Relaxed structures from a DFT study of La on Al's site next to interstitial H in Al2O3 (R-3c)

They can include metastable forms, forms that only their symmetry keeps from distorting, and reference structures, such as a clean host or a free molecule. Many lattices were held, and may come from another functional. Learned potentials proposed many of the starting structures, and made any amorphous part.

A supercell with the defect (31 Al, 1 H, 1 La and 48 O atoms, charge +1), relaxed in r2SCAN:
81
Lattice="4.7596 8.2438 0 9.5191 0 0 4.7596 -2.7479 -8.6642" pbc="T T T"
Al 14.276 -0.028 -8.471
Al 9.505 0.028 -8.421
Al 11.93 4.094 -8.389
Al 16.666 4.131 -8.414
O 5.686 -1.37 -7.618
O 10.424 -1.371 -7.629
O 7.861 -0.118 -7.613
O 10.212 1.515 -7.591
O 15.033 1.461 -7.625
O 8.057 2.774 -7.574
O 10.245 4.044 -7.624
O 15.022 4.013 -7.583
O 12.627 5.612 -7.611
O 17.375 5.624 -7.569
O 12.644 -0.071 -7.539
O 12.84 2.714 -7.547
Al 7.153 1.376 -6.754
Al 9.519 5.507 -6.753
Al 14.285 5.516 -6.754
Al 11.781 1.407 -6.715
Al 7.143 -1.377 -6.285
H 13.708 0.66 -6.314
Al 9.503 2.777 -6.257
Al 14.329 2.82 -6.298
Al 11.897 -1.374 -6.245
O 8.785 -1.495 -5.458
O 11.089 0.09 -5.507
O 13.541 1.241 -5.538
O 8.563 1.383 -5.455
O 11.19 2.724 -5.504
O 13.577 4.259 -5.456
O 10.978 5.506 -5.455
O 4.059 -1.5 -5.434
O 6.427 0.095 -5.441
O 6.402 2.64 -5.418
O 8.789 4.235 -5.41
O 15.744 5.506 -5.414
Al 9.437 -0.012 -4.627
Al 7.135 4.126 -4.567
Al 11.935 4.194 -4.627
Al 4.905 -0.163 -4.476
Al 7.129 1.374 -4.098
Al 9.534 5.44 -4.094
Al 14.293 5.521 -4.094
La 11.892 1.349 -3.548
O 7.96 -0.051 -3.278
O 5.452 1.236 -3.259
O 12.877 3.213 -3.258
O 10.481 4.069 -3.276
O 12.648 5.48 -3.278
O 15.031 7.031 -3.272
O 3.534 -0.406 -3.199
O 9.796 1.281 -3.241
O 7.793 2.866 -3.238
O 5.722 4.182 -3.233
O 7.904 5.318 -3.226
O 10.351 6.87 -3.248
Al 4.865 2.802 -2.378
Al 9.417 2.807 -2.399
Al 7.138 6.749 -2.363
Al 11.918 6.856 -2.396
Al 4.791 -0.086 -1.862
Al 9.429 0.008 -1.931
Al 7.139 4.121 -1.92
Al 11.959 4.187 -1.938
O 1.665 -0.066 -1.2
O 3.992 1.472 -1.179
O 11.011 2.707 -1.198
O 6.416 -0.124 -1.064
O 6.221 2.754 -1.068
O 8.795 4 -1.083
O 6.419 5.603 -1.063
O 11.186 5.599 -1.071
O 13.354 6.877 -1.076
O 8.749 1.495 -1.03
O 4.056 4.03 -1.039
O 8.605 6.824 -1
Al 2.379 1.365 -0.236
Al 7.117 1.368 -0.214
Al 4.757 5.52 -0.224
Al 9.544 5.466 -0.231

A supercell with the defect (31 Al, 1 H, 1 La and 48 O atoms, charge +1), relaxed in HSE06:
81
Lattice="4.7596 8.2438 0 9.5191 0 0 4.7596 -2.7479 -8.6642" pbc="T T T"
Al 14.275 -0.029 -8.469
Al 9.504 0.029 -8.42
Al 11.932 4.093 -8.386
Al 16.666 4.131 -8.414
O 5.686 -1.37 -7.619
O 10.424 -1.37 -7.629
O 7.861 -0.118 -7.613
O 10.211 1.516 -7.59
O 15.033 1.46 -7.625
O 8.057 2.775 -7.574
O 10.246 4.044 -7.624
O 15.021 4.013 -7.583
O 12.627 5.612 -7.612
O 17.374 5.626 -7.569
O 12.644 -0.07 -7.537
O 12.84 2.713 -7.546
Al 7.153 1.376 -6.756
Al 9.519 5.508 -6.754
Al 14.286 5.517 -6.755
Al 11.779 1.408 -6.717
Al 7.143 -1.377 -6.285
H 13.702 0.662 -6.312
Al 9.503 2.778 -6.255
Al 14.33 2.82 -6.298
Al 11.897 -1.372 -6.243
O 8.785 -1.496 -5.458
O 11.091 0.092 -5.504
O 13.542 1.241 -5.537
O 8.563 1.383 -5.455
O 11.19 2.721 -5.501
O 13.577 4.259 -5.456
O 10.978 5.506 -5.455
O 4.06 -1.5 -5.434
O 6.429 0.094 -5.441
O 6.403 2.64 -5.418
O 8.788 4.236 -5.411
O 15.744 5.507 -5.415
Al 9.436 -0.013 -4.628
Al 7.134 4.127 -4.568
Al 11.935 4.194 -4.628
Al 4.908 -0.165 -4.475
Al 7.13 1.374 -4.096
Al 9.534 5.44 -4.092
Al 14.293 5.521 -4.093
La 11.892 1.347 -3.552
O 7.961 -0.051 -3.278
O 5.454 1.235 -3.26
O 12.874 3.209 -3.257
O 10.48 4.07 -3.276
O 12.648 5.478 -3.278
O 15.03 7.03 -3.272
O 3.533 -0.403 -3.198
O 9.799 1.28 -3.24
O 7.793 2.866 -3.238
O 5.722 4.182 -3.233
O 7.903 5.318 -3.226
O 10.35 6.869 -3.247
Al 4.865 2.802 -2.38
Al 9.417 2.807 -2.4
Al 7.137 6.749 -2.364
Al 11.919 6.856 -2.398
Al 4.79 -0.086 -1.859
Al 9.43 0.009 -1.931
Al 7.139 4.121 -1.92
Al 11.96 4.186 -1.937
O 1.666 -0.064 -1.204
O 3.991 1.472 -1.182
O 11.012 2.706 -1.201
O 6.415 -0.125 -1.064
O 6.22 2.754 -1.068
O 8.796 3.998 -1.083
O 6.42 5.604 -1.062
O 11.187 5.598 -1.072
O 13.354 6.878 -1.076
O 8.748 1.496 -1.03
O 4.057 4.031 -1.039
O 8.605 6.822 -0.999
Al 2.379 1.364 -0.239
Al 7.116 1.368 -0.215
Al 4.757 5.521 -0.225
Al 9.545 5.465 -0.232

A supercell with the defect (31 Al, 1 H, 1 La and 48 O atoms, charge +1), relaxed in PBEsol:
81
Lattice="4.7596 8.2438 0 9.5191 0 0 4.7596 -2.7479 -8.6642" pbc="T T T"
Al 14.284 -0.025 -8.47
Al 9.507 0.026 -8.418
Al 11.928 4.094 -8.387
Al 16.666 4.131 -8.411
O 5.689 -1.371 -7.619
O 10.43 -1.369 -7.625
O 7.861 -0.119 -7.614
O 10.21 1.516 -7.588
O 15.034 1.464 -7.625
O 8.058 2.774 -7.573
O 10.244 4.044 -7.622
O 15.02 4.011 -7.585
O 12.628 5.614 -7.612
O 17.374 5.628 -7.569
O 12.655 -0.065 -7.527
O 12.839 2.713 -7.547
Al 7.152 1.376 -6.756
Al 9.519 5.508 -6.755
Al 14.287 5.513 -6.756
Al 11.779 1.414 -6.709
Al 7.144 -1.377 -6.284
H 13.648 0.623 -6.333
Al 9.503 2.778 -6.252
Al 14.326 2.808 -6.294
Al 11.895 -1.373 -6.238
O 8.787 -1.499 -5.458
O 11.094 0.095 -5.498
O 13.533 1.233 -5.537
O 8.563 1.383 -5.455
O 11.19 2.721 -5.494
O 13.578 4.258 -5.458
O 10.975 5.508 -5.453
O 4.06 -1.501 -5.436
O 6.431 0.098 -5.443
O 6.402 2.637 -5.415
O 8.788 4.238 -5.409
O 15.743 5.505 -5.413
Al 9.44 -0.012 -4.629
Al 7.134 4.126 -4.567
Al 11.934 4.193 -4.628
Al 4.902 -0.155 -4.485
Al 7.133 1.373 -4.096
Al 9.534 5.446 -4.091
Al 14.291 5.52 -4.092
La 11.892 1.35 -3.544
O 7.964 -0.052 -3.279
O 5.452 1.235 -3.259
O 9.797 1.286 -3.252
O 12.881 3.211 -3.268
O 10.484 4.072 -3.275
O 12.645 5.478 -3.278
O 15.029 7.034 -3.272
O 3.528 -0.406 -3.213
O 7.791 2.867 -3.235
O 5.723 4.184 -3.23
O 7.905 5.317 -3.224
O 10.349 6.876 -3.245
Al 4.866 2.798 -2.381
Al 9.421 2.81 -2.402
Al 7.134 6.751 -2.366
Al 11.919 6.857 -2.393
Al 4.792 -0.087 -1.868
Al 9.432 0.01 -1.933
Al 7.14 4.122 -1.914
Al 11.96 4.186 -1.939
O 1.667 -0.065 -1.205
O 3.994 1.473 -1.184
O 11.014 2.706 -1.204
O 6.419 -0.124 -1.065
O 6.224 2.754 -1.061
O 8.798 4.001 -1.08
O 6.418 5.604 -1.058
O 11.188 5.601 -1.071
O 13.355 6.877 -1.075
O 8.753 1.499 -1.033
O 4.057 4.026 -1.042
O 8.601 6.827 -1.005
Al 2.382 1.364 -0.241
Al 7.121 1.366 -0.216
Al 4.755 5.519 -0.225
Al 9.544 5.47 -0.232

A supercell with the defect (31 Al, 1 H, 1 La and 48 O atoms, charge +1), relaxed in RPBE:
81
Lattice="4.7596 8.2438 0 9.5191 0 0 4.7596 -2.7479 -8.6642" pbc="T T T"
Al 14.278 -0.027 -8.469
Al 9.505 0.026 -8.419
Al 11.928 4.094 -8.386
Al 16.667 4.131 -8.412
O 5.684 -1.371 -7.619
O 10.422 -1.371 -7.627
O 7.861 -0.116 -7.614
O 10.213 1.511 -7.589
O 15.036 1.458 -7.625
O 8.054 2.774 -7.574
O 10.246 4.047 -7.623
O 15.022 4.016 -7.585
O 12.629 5.61 -7.612
O 17.376 5.622 -7.569
O 12.646 -0.067 -7.539
O 12.837 2.712 -7.547
Al 7.153 1.377 -6.756
Al 9.518 5.507 -6.755
Al 14.286 5.515 -6.756
Al 11.784 1.407 -6.71
Al 7.143 -1.377 -6.284
H 13.702 0.656 -6.321
Al 9.505 2.776 -6.253
Al 14.327 2.817 -6.295
Al 11.897 -1.372 -6.24
O 8.784 -1.494 -5.458
O 11.093 0.091 -5.498
O 13.538 1.241 -5.534
O 8.566 1.383 -5.457
O 11.19 2.722 -5.495
O 13.575 4.258 -5.459
O 10.978 5.507 -5.454
O 4.058 -1.498 -5.437
O 6.427 0.094 -5.443
O 6.4 2.641 -5.415
O 8.786 4.233 -5.409
O 15.747 5.506 -5.413
Al 9.44 -0.013 -4.631
Al 7.134 4.126 -4.567
Al 11.933 4.192 -4.63
Al 4.904 -0.16 -4.48
Al 7.132 1.373 -4.096
Al 9.533 5.442 -4.091
Al 14.292 5.52 -4.092
La 11.891 1.349 -3.541
O 7.96 -0.053 -3.28
O 5.454 1.237 -3.259
O 9.795 1.289 -3.254
O 12.885 3.208 -3.272
O 10.48 4.07 -3.275
O 12.647 5.48 -3.278
O 15.031 7.03 -3.272
O 3.525 -0.408 -3.213
O 7.791 2.863 -3.235
O 5.719 4.185 -3.23
O 7.906 5.319 -3.224
O 10.35 6.869 -3.244
Al 4.868 2.797 -2.381
Al 9.419 2.811 -2.401
Al 7.132 6.749 -2.365
Al 11.919 6.857 -2.392
Al 4.791 -0.086 -1.864
Al 9.431 0.009 -1.932
Al 7.139 4.121 -1.915
Al 11.959 4.185 -1.939
O 1.662 -0.064 -1.201
O 3.992 1.469 -1.181
O 11.016 2.708 -1.201
O 6.417 -0.12 -1.065
O 6.226 2.753 -1.064
O 8.795 4.004 -1.081
O 6.416 5.6 -1.059
O 11.185 5.596 -1.07
O 13.359 6.876 -1.075
O 8.751 1.494 -1.034
O 4.054 4.029 -1.041
O 8.604 6.826 -1.004
Al 2.38 1.364 -0.239
Al 7.12 1.368 -0.215
Al 4.755 5.518 -0.224
Al 9.543 5.469 -0.232
